Relaxed crystal structures

Fe2GeO5 (Pnnm), relaxed in HSE06:
{"group": "Pnnm", "cell": {"a": 8.275, "b": 8.336, "c": 5.924}, "sites": [["Fe", "4e", 0, 0, 0.2415], ["Fe", "4g", 0.3652, 0.1397, 0.5], ["Ge", "4g", 0.2434, 0.2501, 0], ["O", "4g", 0.4253, 0.3606, 0.5], ["O", "4g", 0.4241, 0.3605, 0], ["O", "4g", 0.0987, 0.4004, 0], ["O", "8h", 0.2244, 0.1285, 0.241]]}

GeTcO4 (P21/c), relaxed in HSE06:
{"group": "P2_1/c", "cell": {"a": 5.999, "b": 4.525, "c": 5.379, "beta": 123.67}, "sites": [["Tc", "2a", 0, 0, 0], ["Ge", "2b", 0.5, 0, 0], ["O", "4e", 0.1644, 0.3197, 0.3031], ["O", "4e", 0.6431, 0.2986, 0.3089]]}

GeTc2O6 (P42/mnm), relaxed in HSE06:
{"group": "P4_2/mnm", "cell": {"a": 4.566, "c": 8.969}, "sites": [["Ge", "2a", 0, 0, 0], ["Tc", "4e", 0, 0, 0.3356], ["O", "4f", 0.2933, 0.2933, 0], ["O", "8j", 0.3107, 0.3107, 0.3396]]}

GeTc2O6 (P-31m), relaxed in HSE06:
{"group": "P-31m", "cell": {"a": 4.817, "c": 4.437}, "sites": [["Ge", "1a", 0, 0, 0], ["Tc", "2d", "1/3", "2/3", 0.5], ["O", "6k", 0.3213, 0, 0.2439]]}

GeTcO4 (Pmn21), relaxed in HSE06:
{"group": "Pmn2_1", "cell": {"a": 2.929, "b": 9.141, "c": 4.535}, "sites": [["Tc", "2a", 0, 0.8676, 0], ["Ge", "2a", 0, 0.383, 0.0031], ["O", "2a", 0, 0.0294, 0.2931], ["O", "2a", 0, 0.7106, 0.6881], ["O", "2a", 0, 0.5241, 0.3123], ["O", "2a", 0, 0.2347, 0.7098]]}

Fe2GeO5 (Pnnm), relaxed in HSE06:
{"group": "Pnnm", "cell": {"a": 7.875, "b": 8.108, "c": 6.239}, "sites": [["Fe", "4e", 0, 0, 0.2346], ["Fe", "4g", 0.3559, 0.1652, 0], ["Ge", "4g", 0.1503, 0.6565, 0], ["O", "2c", 0, 0.5, 0], ["O", "2d", 0, 0.5, 0.5], ["O", "4g", 0.1396, 0.0807, 0], ["O", "4g", 0.3559, 0.5718, 0], ["O", "8h", 0.1249, 0.7778, 0.2313]]}

Fe2O3 (Cmc21), relaxed in HSE06:
{"group": "Cmc2_1", "cell": {"a": 10.098, "b": 5.939, "c": 5.293}, "sites": [["Fe", "8b", 0.1712, 0.1551, 0.2815], ["O", "8b", 0.2239, 0.1224, 0.6261], ["O", "4a", 0, 0.202, 0.2341]]}

Fe2GeO5 (Ima2), relaxed in HSE06:
{"group": "Ima2", "cell": {"a": 31.394, "b": 6.093, "c": 5.24}, "sites": [["Fe", "8c", 0.1947, 0.4003, 0.2831], ["Fe", "8c", 0.1456, 0.8982, 0.2815], ["Ge", "8c", 0.0489, 0.1049, 0.3048], ["O", "4b", 0.25, 0.4391, 0.239], ["O", "8c", 0.1775, 0.3731, 0.6312], ["O", "8c", 0.1633, 0.8724, 0.6276], ["O", "8c", 0.0899, 0.9304, 0.2192], ["O", "8c", 0.0542, 0.1506, 0.6318], ["O", "4a", 0, 0, 0.214]]}

GeReO4 (P21/c), relaxed in HSE06:
{"group": "P2_1/c", "cell": {"a": 6.048, "b": 4.545, "c": 5.389, "beta": 123.81}, "sites": [["Re", "2a", 0, 0, 0], ["Ge", "2b", 0.5, 0, 0], ["O", "4e", 0.1661, 0.3212, 0.3033], ["O", "4e", 0.6427, 0.2989, 0.31]]}

Ge3ReO8 (Pmn21), relaxed in HSE06:
{"group": "Pmn2_1", "cell": {"a": 2.872, "b": 18.163, "c": 4.477}, "sites": [["Re", "2a", 0, 0.9305, 0], ["Ge", "2a", 0, 0.1996, 0.0088], ["Ge", "2a", 0, 0.4399, 0.0084], ["Ge", "2a", 0, 0.6803, 0.0081], ["O", "2a", 0, 0.0162, 0.2757], ["O", "2a", 0, 0.8468, 0.7025], ["O", "2a", 0, 0.1222, 0.7245], ["O", "2a", 0, 0.2727, 0.3173], ["O", "2a", 0, 0.367, 0.6983], ["O", "2a", 0, 0.5127, 0.3187], ["O", "2a", 0, 0.6074, 0.698], ["O", "2a", 0, 0.7539, 0.3152]]}

GeTc2O6 (P42/mnm), relaxed in r2SCANh:
{"group": "P4_2/mnm", "cell": {"a": 4.567, "c": 8.97}, "sites": [["Ge", "2a", 0, 0, 0], ["Tc", "4e", 0, 0, 0.3358], ["O", "4f", 0.2919, 0.2919, 0], ["O", "8j", 0.3108, 0.3108, 0.3401]]}

Fe2GeO5 (Pbam), relaxed in HSE06:
{"group": "Pbam", "cell": {"a": 7.887, "b": 8.122, "c": 6.218}, "sites": [["Fe", "4e", 0, 0, 0.245], ["Fe", "4g", 0.3536, 0.163, 0], ["Ge", "4h", 0.3524, 0.1582, 0.5], ["O", "2c", 0, 0.5, 0], ["O", "2d", 0, 0.5, 0.5], ["O", "4g", 0.1364, 0.0778, 0], ["O", "4h", 0.1473, 0.0764, 0.5], ["O", "8i", 0.3773, 0.2782, 0.2672]]}
